Relaxed structures: Zr10In3Bi3

One point defect at a time was put into Zr10In3Bi3: Zr vacancy (8-fold site); Zr-on-Bi antisite; N interstitial. The perfect cell has 32 atoms. Its lattice was held, and the atoms relaxed.

Zr10In3Bi3 (P-62m), relaxed in r2SCAN:
{"group": "P-62m", "cell": {"a": 8.6, "c": 5.83}, "sites": [["Bi", "3g", 0, 0.3952, 0.5], ["In", "3f", 0, 0.6113, 0], ["Zr", "3f", 0, 0.2486, 0], ["Zr", "3g", 0, 0.7586, 0.5], ["Zr", "4h", "1/3", "2/3", 0.2452]]}

Zr10In3Bi3 (P-62m), relaxed in PBEsol:
{"group": "P-62m", "cell": {"a": 8.516, "c": 5.764}, "sites": [["Bi", "3g", 0, 0.6042, 0.5], ["In", "3f", 0, 0.3895, 0], ["Zr", "3f", 0, 0.7521, 0], ["Zr", "3g", 0, 0.2407, 0.5], ["Zr", "4h", "1/3", "2/3", 0.2451]]}

A neutral Zr vacancy (8-fold site) in Zr10In3Bi3 (P-62m), 32-atom cell, relaxed in r2SCAN:
{"group": "P3", "cell": {"a": 8.6, "c": 11.661}, "sites": [["Bi", "3d", 0.0007, 0.3956, 0.7503], ["Bi", "3d", 0.0127, 0.4048, 0.2425], ["In", "3d", 0.001, 0.6106, 0.5], ["In", "3d", 0.0069, 0.6104, 0.0048], ["Zr", "1b", "1/3", "2/3", 0.3763], ["Zr", "1b", "1/3", "2/3", 0.6243], ["Zr", "1b", "1/3", "2/3", 0.8823], ["Zr", "1c", "2/3", "1/3", 0.1245], ["Zr", "1c", "2/3", "1/3", 0.3753], ["Zr", "1c", "2/3", "1/3", 0.622], ["Zr", "1c", "2/3", "1/3", 0.8789], ["Zr", "3d", 0.2376, 0.231, 0.2543], ["Zr", "3d", 0.2406, 0.2402, 0.7512], ["Zr", "3d", 0.2415, 0.0048, 0.9961], ["Zr", "3d", 0.2468, 0.0013, 0.4986]]}

A neutral Zr vacancy (8-fold site) in Zr10In3Bi3 (P-62m), 32-atom cell, relaxed in PBEsol:
{"group": "P3", "cell": {"a": 8.516, "c": 11.527}, "sites": [["Bi", "3d", 0.0002, 0.3957, 0.7503], ["Bi", "3d", 0.0144, 0.4068, 0.2417], ["In", "3d", 0.0007, 0.6097, 0.5], ["In", "3d", 0.0073, 0.6094, 0.0054], ["Zr", "1b", "1/3", "2/3", 0.377], ["Zr", "1b", "1/3", "2/3", 0.6245], ["Zr", "1b", "1/3", "2/3", 0.8818], ["Zr", "1c", "2/3", "1/3", 0.1248], ["Zr", "1c", "2/3", "1/3", 0.3745], ["Zr", "1c", "2/3", "1/3", 0.6217], ["Zr", "1c", "2/3", "1/3", 0.8794], ["Zr", "3d", 0.0002, 0.7598, 0.752], ["Zr", "3d", 0.237, 0.2293, 0.2545], ["Zr", "3d", 0.2396, 0.0051, 0.9959], ["Zr", "3d", 0.2462, 0.001, 0.4982]]}

A neutral Zr-on-Bi antisite in Zr10In3Bi3 (P-62m), 32-atom cell, relaxed in r2SCAN:
{"group": "Amm2", "cell": {"a": 11.661, "b": 14.895, "c": 8.6}, "sites": [["Bi", "2a", 0, 0, 0.3895], ["Bi", "4d", 0, 0.1977, 0.8004], ["Bi", "4e", 0.5, 0.1972, 0.8075], ["In", "4c", 0.2599, 0, 0.6058], ["In", "8f", 0.2486, 0.1951, 0.1917], ["Zr", "2a", 0, 0, 0.7496], ["Zr", "2b", 0.5, 0, 0.4166], ["Zr", "2b", 0.5, 0, 0.7844], ["Zr", "4c", 0.2562, 0, 0.2392], ["Zr", "4d", 0, 0.1209, 0.1171], ["Zr", "4e", 0.5, 0.1124, 0.1327], ["Zr", "8f", 0.1271, 0.1654, 0.4982], ["Zr", "8f", 0.2471, 0.1231, 0.8749], ["Zr", "8f", 0.3732, 0.166, 0.4989]]}

A neutral Zr-on-Bi antisite in Zr10In3Bi3 (P-62m), 32-atom cell, relaxed in PBEsol:
{"group": "Amm2", "cell": {"a": 11.527, "b": 14.751, "c": 8.516}, "sites": [["Bi", "2b", 0.5, 0, 0.3909], ["Bi", "4d", 0, 0.1977, 0.8065], ["Bi", "4e", 0.5, 0.1979, 0.8001], ["In", "4c", 0.241, 0, 0.6053], ["In", "8f", 0.251, 0.1955, 0.1919], ["Zr", "2a", 0, 0, 0.4184], ["Zr", "2a", 0, 0, 0.7887], ["Zr", "2b", 0.5, 0, 0.7511], ["Zr", "4c", 0.2442, 0, 0.239], ["Zr", "4d", 0, 0.1124, 0.132], ["Zr", "4e", 0.5, 0.1204, 0.1169], ["Zr", "8f", 0.1265, 0.1655, 0.4981], ["Zr", "8f", 0.2522, 0.1227, 0.8749], ["Zr", "8f", 0.3725, 0.1656, 0.4979]]}

A neutral N interstitial in Zr10In3Bi3 (P-62m), 32-atom cell, relaxed in r2SCAN:
{"group": "P31m", "cell": {"a": 8.6, "c": 11.661}, "sites": [["Bi", "3c", 0, 0.393, 0.749], ["Bi", "3c", 0, 0.4032, 0.2481], ["In", "3c", 0, 0.6029, 0.5016], ["In", "3c", 0, 0.6128, 0.0006], ["N", "1a", 0, 0, 0.3751], ["Zr", "2b", "1/3", "2/3", 0.1208], ["Zr", "2b", "1/3", "2/3", 0.3775], ["Zr", "2b", "1/3", "2/3", 0.6244], ["Zr", "2b", "1/3", "2/3", 0.8772], ["Zr", "3c", 0, 0.2277, 0.4926], ["Zr", "3c", 0, 0.2479, 0.002], ["Zr", "3c", 0, 0.7584, 0.7493], ["Zr", "3c", 0, 0.776, 0.2581]]}

A neutral N interstitial in Zr10In3Bi3 (P-62m), 32-atom cell, relaxed in PBEsol:
{"group": "P31m", "cell": {"a": 8.516, "c": 11.527}, "sites": [["Bi", "3c", 0, 0.3934, 0.7485], ["Bi", "3c", 0, 0.4035, 0.2481], ["In", "3c", 0, 0.6023, 0.5016], ["In", "3c", 0, 0.612, 0.0009], ["N", "1a", 0, 0, 0.3758], ["Zr", "2b", "1/3", "2/3", 0.1208], ["Zr", "2b", "1/3", "2/3", 0.3774], ["Zr", "2b", "1/3", "2/3", 0.6241], ["Zr", "2b", "1/3", "2/3", 0.8772], ["Zr", "3c", 0, 0.2264, 0.4928], ["Zr", "3c", 0, 0.2474, 0.0009], ["Zr", "3c", 0, 0.7585, 0.7505], ["Zr", "3c", 0, 0.7766, 0.2579]]}
